Relaxed structures: P63/mmc WS2(0001) on R-3m B6As(01-12)

4 cells of WS2(0001) on 1 of B6As(01-12), with [1-100] along [01-1-1]; the film is strained by −3.2% and −3.2% in the plane and +2.1% along its normal. The learned potential PET-MAD placed the film on the substrate, for up to three pairs of terminations. DFT then relaxed up to 6 Å on each side of the interface, with the rest of the substrate held and the rest of the film rigid, and the same atoms of each slab alone.

The interface (10 As, 60 B, 32 S and 16 W atoms), relaxed in r2SCAN+rVV10:
118
Lattice="5.3108 0 0 0 6.13 0 0 0 56" pbc="T T F"
B 3.676 3.069 6.859
B 5.069 2.263 6.963
B 5.069 3.874 6.966
As 2.545 6.129 7.023
B 3.617 1.594 7.716
B 3.618 4.538 7.72
B 0.916 3.068 8.04
B 2.628 3.066 8.222
B 5.209 1.631 8.532
B 5.207 4.504 8.535
As 0.968 0.002 8.872
B 3.733 2.108 9.442
B 3.731 4.021 9.445
B 5.227 3.066 9.53
B 1.864 0 10.649
B 3.347 0.954 10.717
B 3.347 5.176 10.717
As 0.895 3.064 11.271
B 1.884 1.383 11.682
B 1.884 4.747 11.682
B 4.444 0 11.935
B 0.883 0 12.177
B 3.443 1.383 12.43
B 3.443 4.747 12.43
As 4.429 3.065 12.852
B 1.979 0.949 13.403
B 1.979 5.18 13.403
B 3.48 0 13.468
B 0.074 3.065 14.602
B 1.575 2.115 14.667
B 1.575 4.014 14.667
As 4.436 0 15.218
B 0.111 1.682 15.64
B 0.111 4.448 15.64
B 2.671 3.065 15.893
B 4.42 3.065 16.135
B 1.67 1.682 16.388
B 1.67 4.448 16.388
As 2.656 0 16.81
B 0.206 2.115 17.361
B 1.707 3.065 17.426
B 0.206 4.014 17.361
B 3.612 0 18.561
B 5.113 0.949 18.625
B 5.113 5.18 18.625
As 2.663 3.065 19.177
B 3.649 1.383 19.598
B 3.649 4.747 19.598
B 0.898 0 19.851
B 2.647 0 20.093
B 5.208 1.383 20.346
B 5.208 4.747 20.346
As 0.889 3.065 20.768
B 3.748 0.95 21.329
B 3.748 5.18 21.329
B 5.25 0 21.364
B 1.842 3.065 22.527
B 3.339 2.103 22.628
B 3.34 4.026 22.628
As 0.868 0 23.097
B 1.866 1.653 23.55
B 1.866 4.477 23.55
B 4.415 3.065 23.868
B 0.853 3.065 24.024
B 3.437 1.625 24.358
B 3.437 4.505 24.358
As 4.569 0 24.84
B 1.932 2.206 25.211
B 1.932 3.924 25.211
B 3.433 3.065 25.361
S 1.267 1.527 26.968
S 1.267 4.603 26.968
S 3.887 3.065 27.225
S 3.893 0 27.321
W 0.446 3.065 28.689
W 0.392 0 28.847
W 2.89 1.525 28.782
W 2.89 4.605 28.782
S 3.9 3.065 30.299
S 3.857 0 30.394
S 1.181 1.568 30.425
S 1.181 4.563 30.425
S 2.103 0.002 33.659
S 4.758 1.534 33.659
S 2.103 3.067 33.659
S 4.758 4.599 33.659
W 0.331 0.002 35.255
W 2.986 1.534 35.255
W 0.331 3.067 35.255
W 2.986 4.599 35.255
S 2.102 0.002 36.852
S 4.758 1.535 36.852
S 2.102 3.067 36.852
S 4.758 4.6 36.852
S 3.007 1.502 39.998
S 0.351 3.034 39.998
S 3.007 4.567 39.998
S 0.351 6.099 39.998
W 4.777 1.501 41.593
W 2.122 3.034 41.593
W 4.777 4.566 41.593
W 2.122 6.099 41.593
S 3.008 1.501 43.189
S 0.352 3.034 43.189
S 3.008 4.566 43.189
S 0.352 6.099 43.189
S 4.777 1.496 46.257
S 2.121 3.029 46.257
S 4.777 4.561 46.257
S 2.121 6.094 46.257
W 3.005 1.496 47.854
W 0.349 3.028 47.854
W 3.005 4.561 47.854
W 0.349 6.093 47.854
S 4.777 1.496 49.451
S 2.122 3.029 49.451
S 4.777 4.561 49.451
S 2.122 6.094 49.451

The strained slab of P63/mmc WS2(0001) alone (32 S and 16 W atoms), relaxed in r2SCAN+rVV10:
48
Lattice="5.3108 0 0 0 6.13 0 0 0 35.84" pbc="T T F"
S 3.993 0.012 6.777
S 1.338 1.544 6.777
S 3.993 3.077 6.777
S 1.338 4.61 6.777
W 0.453 0.012 8.377
W 3.108 1.544 8.376
W 0.453 3.077 8.377
W 3.108 4.609 8.376
S 3.993 0.012 9.975
S 1.338 1.545 9.975
S 3.993 3.077 9.975
S 1.338 4.609 9.975
S 2.224 0.013 13.13
S 4.879 1.545 13.13
S 2.224 3.078 13.13
S 4.879 4.61 13.13
W 0.452 0.013 14.726
W 3.108 1.546 14.726
W 0.452 3.078 14.726
W 3.108 4.611 14.726
S 2.224 0.013 16.322
S 4.879 1.546 16.322
S 2.224 3.078 16.322
S 4.879 4.611 16.322
S 3.128 1.513 19.469
S 0.473 3.045 19.469
S 3.128 4.578 19.469
S 0.473 6.111 19.469
W 4.899 1.513 21.064
W 2.243 3.045 21.064
W 4.899 4.578 21.064
W 2.243 6.11 21.064
S 3.129 1.513 22.66
S 0.474 3.045 22.66
S 3.129 4.578 22.66
S 0.474 6.11 22.66
S 4.898 1.507 25.727
S 2.242 3.04 25.727
S 4.898 4.572 25.727
S 2.242 6.105 25.727
W 3.126 1.507 27.325
W 0.47 3.039 27.325
W 3.126 4.572 27.325
W 0.47 6.104 27.325
S 4.899 1.507 28.922
S 2.243 3.04 28.922
S 4.899 4.572 28.922
S 2.243 6.105 28.922
